Relaxed crystal structures

Y(OH)2F (P-1), relaxed in r2SCAN+rVV10:
{"group": "P-1", "cell": {"a": 6.342, "b": 3.387, "c": 5.57, "alpha": 83.92, "beta": 101.15, "gamma": 89.46}, "sites": [["Y", "2i", 0.2683, 0.2244, 0.1257], ["F", "2i", 0.2112, 0.6787, 0.3984], ["O", "2i", 0.5389, 0.7223, 0.1934], ["O", "2i", 0.8942, 0.2285, 0.1268], ["H", "2i", 0.6296, 0.6161, 0.3483], ["H", "2i", 0.8659, 0.2147, 0.2924]]}

Y(OH)2F (Pmmn), relaxed in r2SCAN+rVV10:
{"group": "Pmmn", "origin": 2, "cell": {"a": 6.983, "b": 3.399, "c": 4.972}, "sites": [["Y", "2a", 0.25, 0.25, 1.0162], ["F", "2b", 0.25, 0.75, 0.3154], ["O", "4f", 0.5616, 0.25, 0.1948], ["H", "4f", 0.5882, 0.25, 0.3863]]}

Y(CO3)(OH)·H2O (P21), relaxed in r2SCAN+rVV10:
{"group": "P2_1", "cell": {"a": 4.832, "b": 6.901, "c": 6.139, "beta": 109.55}, "sites": [["Y", "2a", 0.0464, 0.647, 0.104], ["C", "2a", 0.4801, 0.8161, 0.9425], ["O", "2a", 0.5559, 0.7202, 0.133], ["O", "2a", 0.2076, 0.8556, 0.8419], ["O", "2a", 0.6759, 0.8562, 0.8517], ["O", "2a", 0.1098, 0.9656, 0.2435], ["O", "2a", 0.1964, 0.6026, 0.5035], ["H", "2a", 0.3058, 0.002, 0.3411], ["H", "2a", 0.0805, 0.5286, 0.5846], ["H", "2a", 0.2059, 0.7298, 0.5745]]}

Y(CO3)(OH)·H2O (Cmc21), relaxed in r2SCAN+rVV10:
{"group": "Cmc2_1", "cell": {"a": 4.88, "b": 10.317, "c": 7.118}, "sites": [["Y", "4a", 0, 0.0476, 0.647], ["C", "4a", 0, 0.4685, 0.8191], ["O", "4a", 0, 0.5685, 0.7107], ["O", "8b", 0.2692, 0.9196, 0.8664], ["O", "4a", 0, 0.1415, 0.9499], ["O", "4a", 0, 0.2696, 0.5774], ["H", "4a", 0, 0.2351, -0.0623], ["H", "8b", 0.1621, 0.3043, 0.5132]]}

YH2BO4 (Fdd2), relaxed in r2SCAN+rVV10:
{"group": "Fdd2", "cell": {"a": 9.487, "b": 9.549, "c": 5.839}, "sites": [["Y", "8a", 0, 0, 0.52], ["B", "8a", 0, 0, -0.0073], ["O", "16b", 0.1158, 0.9489, 0.1557], ["O", "16b", 0.0556, 0.1125, 0.853], ["H", "16b", 0.1929, 0.0231, 0.138]]}

Y(CO3)(OH)·H2O (Cc), relaxed in r2SCAN+rVV10:
{"group": "Cc", "cell": {"a": 4.83, "b": 11.532, "c": 6.867, "beta": 89.31}, "sites": [["Y", "4a", 0, 0.0524, 0.647], ["C", "4a", 0.5025, 0.971, 0.8158], ["O", "4a", 0.4996, 0.067, 0.7209], ["O", "4a", 0.2704, 0.9223, 0.8586], ["O", "4a", 0.7345, 0.9228, 0.8511], ["O", "4a", 0.0091, 0.1222, 0.9658], ["O", "4a", 0.9423, 0.2527, 0.6002], ["H", "4a", 0.8562, 0.1707, 0.0087], ["H", "4a", 0.7885, 0.2882, 0.5249], ["H", "4a", 0.9144, 0.2873, 0.7281]]}
